Relaxed structures from a DFT study of MoI4 adsorbed on Mo(321)

They can include metastable forms and reference structures, such as a clean host or a free molecule. Learned potentials proposed many of the starting structures, and made any amorphous part.

A slab (I4Mo67), relaxed in rev-vdW-DF2 with the first 30 atoms held:
71
Lattice="9.9571 0 0 -1.9914 11.1768 0 0 0 25" pbc="T T F"
Mo 0 0 6
Mo 7.966 1.863 6
Mo 5.974 3.726 6
Mo 3.983 5.588 6
Mo 1.991 7.451 6
Mo 0 9.314 6
Mo 2.987 0.532 6.841
Mo 0.996 2.395 6.841
Mo 8.961 4.258 6.841
Mo 6.97 6.121 6.841
Mo 4.978 7.983 6.841
Mo 2.987 9.846 6.841
Mo 5.974 1.065 7.683
Mo 3.983 2.927 7.683
Mo 1.991 4.79 7.683
Mo 0 6.653 7.683
Mo 7.966 8.516 7.683
Mo 5.974 10.379 7.683
Mo 8.961 1.597 8.525
Mo 6.97 3.46 8.525
Mo 4.978 5.322 8.525
Mo 2.987 7.185 8.525
Mo 0.996 9.048 8.525
Mo -0.996 10.911 8.525
Mo 3.983 0.266 9.366
Mo 1.991 2.129 9.366
Mo 0 3.992 9.366
Mo 7.966 5.854 9.366
Mo 5.974 7.717 9.366
Mo 3.983 9.58 9.366
Mo 6.988 0.806 10.223
Mo 5.005 2.654 10.219
Mo 3.005 4.52 10.211
Mo 1.008 6.378 10.186
Mo -0.994 8.254 10.23
Mo 6.986 10.118 10.222
Mo 2.016 8.76 11.041
Mo 0.045 1.304 11.065
Mo 8.009 3.183 11.079
Mo 6.018 5.042 11.069
Mo 4.028 6.914 11.065
Mo 0.047 10.627 11.069
Mo -0.978 5.591 11.847
Mo 3.025 1.85 11.912
Mo 1.012 3.708 11.916
Mo 7.01 7.438 11.909
Mo 4.99 9.306 11.873
Mo 3.021 11.146 11.917
Mo 6.01 2.353 12.75
Mo 3.995 4.245 12.731
Mo 1.972 6.128 12.712
Mo -0.009 7.974 12.733
Mo 7.98 0.504 12.783
Mo 7.95 9.849 12.778
Mo 0.982 1.051 13.496
Mo 8.994 2.954 13.471
Mo 6.956 4.798 13.519
Mo 4.982 6.689 13.527
Mo 2.996 8.51 13.525
Mo 0.963 10.418 13.481
Mo 3.977 1.626 14.262
Mo 2.022 3.401 14.306
Mo 0.011 5.388 14.295
Mo 8.026 7.113 14.282
Mo 5.977 9.085 14.311
Mo 3.98 10.857 14.26
Mo 2.858 5.979 14.985
I 5.065 4.177 15.667
I 2.538 8.509 16.294
I 7.237 8.296 16.68
I 1.074 4.479 16.767

A slab (I4Mo67), relaxed in rev-vdW-DF2 with the first 30 atoms held:
71
Lattice="9.9571 0 0 -1.9914 11.1768 0 0 0 25" pbc="T T F"
Mo 0 0 6
Mo 7.966 1.863 6
Mo 5.974 3.726 6
Mo 3.983 5.588 6
Mo 1.991 7.451 6
Mo 0 9.314 6
Mo 2.987 0.532 6.841
Mo 0.996 2.395 6.841
Mo 8.961 4.258 6.841
Mo 6.97 6.121 6.841
Mo 4.978 7.983 6.841
Mo 2.987 9.846 6.841
Mo 5.974 1.065 7.683
Mo 3.983 2.927 7.683
Mo 1.991 4.79 7.683
Mo 0 6.653 7.683
Mo 7.966 8.516 7.683
Mo 5.974 10.379 7.683
Mo 8.961 1.597 8.525
Mo 6.97 3.46 8.525
Mo 4.978 5.322 8.525
Mo 2.987 7.185 8.525
Mo 0.996 9.048 8.525
Mo -0.996 10.911 8.525
Mo 3.983 0.266 9.366
Mo 1.991 2.129 9.366
Mo 0 3.992 9.366
Mo 7.966 5.854 9.366
Mo 5.974 7.717 9.366
Mo 3.983 9.58 9.366
Mo 6.99 0.797 10.229
Mo 4.995 2.655 10.22
Mo 2.995 4.521 10.207
Mo 1.014 6.385 10.205
Mo -0.971 8.253 10.23
Mo 6.993 10.111 10.218
Mo 6 5.041 11.025
Mo 4.005 6.89 11.042
Mo 0.026 1.313 11.074
Mo 7.994 3.178 11.062
Mo 2.044 8.768 11.061
Mo 0.042 10.633 11.069
Mo 2.989 1.868 11.857
Mo 1.015 3.731 11.905
Mo -0.959 5.603 11.91
Mo 6.978 7.438 11.861
Mo 5.014 9.29 11.902
Mo 3.018 11.17 11.915
Mo 4.021 4.231 12.733
Mo 0.057 7.948 12.744
Mo 7.985 0.508 12.78
Mo 5.952 2.361 12.77
Mo 2.047 6.097 12.758
Mo 7.978 9.809 12.792
Mo 0.998 1.058 13.448
Mo 8.928 2.946 13.54
Mo 6.947 4.777 13.493
Mo 4.99 6.665 13.485
Mo 2.985 8.569 13.466
Mo 0.983 10.409 13.469
Mo 1.988 3.414 14.233
Mo 3.941 1.607 14.304
Mo 0.057 5.367 14.332
Mo 7.943 7.185 14.323
Mo 5.963 9.061 14.301
Mo 4.015 10.841 14.279
Mo 7.861 4.965 15.734
I -0.085 3.055 16.314
I 5.707 6.862 16.303
I -0.245 7.121 16.565
I 5.171 0.857 16.682

A slab (I4Mo67), relaxed in rev-vdW-DF2 with the first 30 atoms held:
71
Lattice="9.9571 0 0 -1.9914 11.1768 0 0 0 25" pbc="T T F"
Mo 0 0 6
Mo 7.966 1.863 6
Mo 5.974 3.726 6
Mo 3.983 5.588 6
Mo 1.991 7.451 6
Mo 0 9.314 6
Mo 2.987 0.532 6.841
Mo 0.996 2.395 6.841
Mo 8.961 4.258 6.841
Mo 6.97 6.121 6.841
Mo 4.978 7.983 6.841
Mo 2.987 9.846 6.841
Mo 5.974 1.065 7.683
Mo 3.983 2.927 7.683
Mo 1.991 4.79 7.683
Mo 0 6.653 7.683
Mo 7.966 8.516 7.683
Mo 5.974 10.379 7.683
Mo 8.961 1.597 8.525
Mo 6.97 3.46 8.525
Mo 4.978 5.322 8.525
Mo 2.987 7.185 8.525
Mo 0.996 9.048 8.525
Mo -0.996 10.911 8.525
Mo 3.983 0.266 9.366
Mo 1.991 2.129 9.366
Mo 0 3.992 9.366
Mo 7.966 5.854 9.366
Mo 5.974 7.717 9.366
Mo 3.983 9.58 9.366
Mo 6.991 0.801 10.21
Mo 4.998 2.663 10.228
Mo 3.002 4.503 10.214
Mo 1.024 6.386 10.207
Mo -0.977 8.247 10.213
Mo 6.979 10.117 10.21
Mo 5.99 5.035 11.015
Mo 0.041 1.314 11.068
Mo 8.008 3.172 11.066
Mo 4.019 6.89 11.088
Mo 2.038 8.763 11.058
Mo 0.043 10.613 11.057
Mo 2.996 1.847 11.932
Mo 1.017 3.729 11.905
Mo -0.988 5.604 11.873
Mo 6.974 7.444 11.89
Mo 5.001 9.318 11.906
Mo 3.002 11.153 11.878
Mo 5.979 2.351 12.724
Mo 2.04 6.093 12.743
Mo 7.995 9.799 12.743
Mo 7.997 0.517 12.757
Mo 4.005 4.246 12.801
Mo 0.067 7.935 12.758
Mo 1.006 1.085 13.457
Mo 8.927 2.941 13.536
Mo 6.99 4.806 13.475
Mo 5.01 6.7 13.477
Mo 2.98 8.564 13.488
Mo 0.969 10.345 13.49
Mo 4.007 1.495 14.254
Mo 1.843 3.45 14.334
Mo -0.035 5.34 14.298
Mo 7.942 7.306 14.329
Mo 5.996 9.105 14.32
Mo 3.848 10.915 14.29
I 8.171 0.55 15.686
Mo 7.881 5.169 15.701
I 4.251 3.846 15.794
I 0.315 3.93 16.789
I 6.605 7.543 16.809

A slab (I4Mo67), relaxed in rev-vdW-DF2 with the first 30 atoms held:
71
Lattice="9.9571 0 0 -1.9914 11.1768 0 0 0 25" pbc="T T F"
Mo 0 0 6
Mo 7.966 1.863 6
Mo 5.974 3.726 6
Mo 3.983 5.588 6
Mo 1.991 7.451 6
Mo 0 9.314 6
Mo 2.987 0.532 6.841
Mo 0.996 2.395 6.841
Mo 8.961 4.258 6.841
Mo 6.97 6.121 6.841
Mo 4.978 7.983 6.841
Mo 2.987 9.846 6.841
Mo 5.974 1.065 7.683
Mo 3.983 2.927 7.683
Mo 1.991 4.79 7.683
Mo 0 6.653 7.683
Mo 7.966 8.516 7.683
Mo 5.974 10.379 7.683
Mo 8.961 1.597 8.525
Mo 6.97 3.46 8.525
Mo 4.978 5.322 8.525
Mo 2.987 7.185 8.525
Mo 0.996 9.048 8.525
Mo -0.996 10.911 8.525
Mo 3.983 0.266 9.366
Mo 1.991 2.129 9.366
Mo 0 3.992 9.366
Mo 7.966 5.854 9.366
Mo 5.974 7.717 9.366
Mo 3.983 9.58 9.366
Mo 6.99 0.799 10.208
Mo 4.998 2.658 10.217
Mo 3.005 4.518 10.227
Mo 1.019 6.378 10.214
Mo -0.981 8.244 10.212
Mo 6.986 10.109 10.211
Mo 6.005 5.043 11.043
Mo 0.043 1.315 11.059
Mo 8.016 3.171 11.064
Mo 4.026 6.902 11.06
Mo 2.02 8.759 11.064
Mo 0.037 10.619 11.064
Mo 3.017 1.837 11.908
Mo 1.036 3.723 11.91
Mo -0.96 5.589 11.908
Mo 6.991 7.432 11.904
Mo 4.99 9.29 11.86
Mo 3.026 11.153 11.901
Mo 8.006 0.467 12.749
Mo 6 2.357 12.739
Mo 3.999 4.247 12.739
Mo 1.996 6.114 12.76
Mo 0.037 7.955 12.763
Mo 7.98 9.83 12.763
Mo 0.995 1.084 13.475
Mo 8.993 2.885 13.497
Mo 6.97 4.819 13.501
Mo 2.978 8.562 13.47
Mo 0.95 10.394 13.489
Mo 4.945 6.697 13.555
Mo 3.94 1.526 14.239
Mo 3.97 10.86 14.235
Mo 2.037 3.471 14.269
Mo 0.041 5.283 14.299
Mo 7.967 7.261 14.301
Mo 5.953 9.095 14.302
I 6.934 2.697 15.56
Mo 6.908 5.555 15.847
I 4.087 5.462 15.955
I 6.98 8.31 16.798
I -0.506 5.244 17.046
